Relaxed crystal structures

HfF4 (C2/m), relaxed in r2SCAN+rVV10:
{"group": "C2/m", "cell": {"a": 8.083, "b": 6.451, "c": 4.901, "beta": 103.79}, "sites": [["Hf", "2a", 0, 0, 0], ["Hf", "2d", 0, 0.5, 0.5], ["F", "4i", 0.236, 0, 0.2462], ["F", "4i", 0.3516, 0, 0.7629], ["F", "8j", 0.0611, 0.2185, 0.7501]]}

PbHfF8 (Cmmm), relaxed in r2SCAN+rVV10:
{"group": "Cmmm", "cell": {"a": 5.974, "b": 7.681, "c": 5.872}, "sites": [["Pb", "2a", 0, 0, 0], ["Hf", "2c", 0.5, 0, 0.5], ["F", "4i", 0, 0.2552, 0], ["F", "4j", 0, 0.2466, 0.5], ["F", "8o", 0.261, 0, 0.2526]]}

PbHfF8 (I-4m2), relaxed in r2SCAN+rVV10:
{"group": "I-4m2", "cell": {"a": 6.564, "c": 5.691}, "sites": [["Hf", "2a", 0, 0, 0], ["Pb", "2c", 0, 0.5, 0.25], ["F", "8i", 0.1843, 0, 0.6829], ["F", "8i", 0.3043, 0, 0.0741]]}

NiHfF8 (C2/m), relaxed in r2SCAN+rVV10:
{"group": "C2/m", "cell": {"a": 9.562, "b": 5.398, "c": 4.639, "beta": 92.08}, "sites": [["Ni", "2a", 0, 0, 0], ["Hf", "2d", 0, 0.5, 0.5], ["F", "4i", 0.1389, 0, 0.2556], ["F", "4i", 0.3281, 0, 0.6973], ["F", "8j", 0.0812, 0.2375, 0.7915]]}

PbHfF8 (P4/mmm), relaxed in r2SCAN+rVV10:
{"group": "P4/mmm", "cell": {"a": 4.18, "c": 7.696}, "sites": [["Hf", "1a", 0, 0, 0], ["Pb", "1d", 0.5, 0.5, 0.5], ["F", "2f", 0, 0.5, 0], ["F", "2e", 0, 0.5, 0.5], ["F", "2g", 0, 0, 0.2507], ["F", "2h", 0.5, 0.5, 0.2422]]}

PbHfF8 (C2/m), relaxed in r2SCAN+rVV10:
{"group": "C2/m", "cell": {"a": 8.768, "b": 4.182, "c": 8.381, "beta": 118.78}, "sites": [["Pb", "2a", 0, 0, 0], ["Hf", "2c", 0, 0, 0.5], ["F", "2b", 0, 0.5, 0], ["F", "2d", 0, 0.5, 0.5], ["F", "4i", 0.0006, 0, 0.2583], ["F", "4i", 0.2561, 0, 0.1246], ["F", "4i", 0.2526, 0, 0.63]]}

PbHfF8 (Amm2), relaxed in r2SCAN+rVV10:
{"group": "Amm2", "cell": {"a": 6.959, "b": 6.462, "c": 5.105}, "sites": [["Pb", "2a", 0, 0, 0], ["Hf", "2b", 0.5, 0, 0.1816], ["F", "4c", 0.2212, 0, 0.3146], ["F", "4c", 0.2906, 0, 0.8666], ["F", "4d", 0, 0.1977, 0.6516], ["F", "4e", 0.5, 0.2077, 0.5132]]}
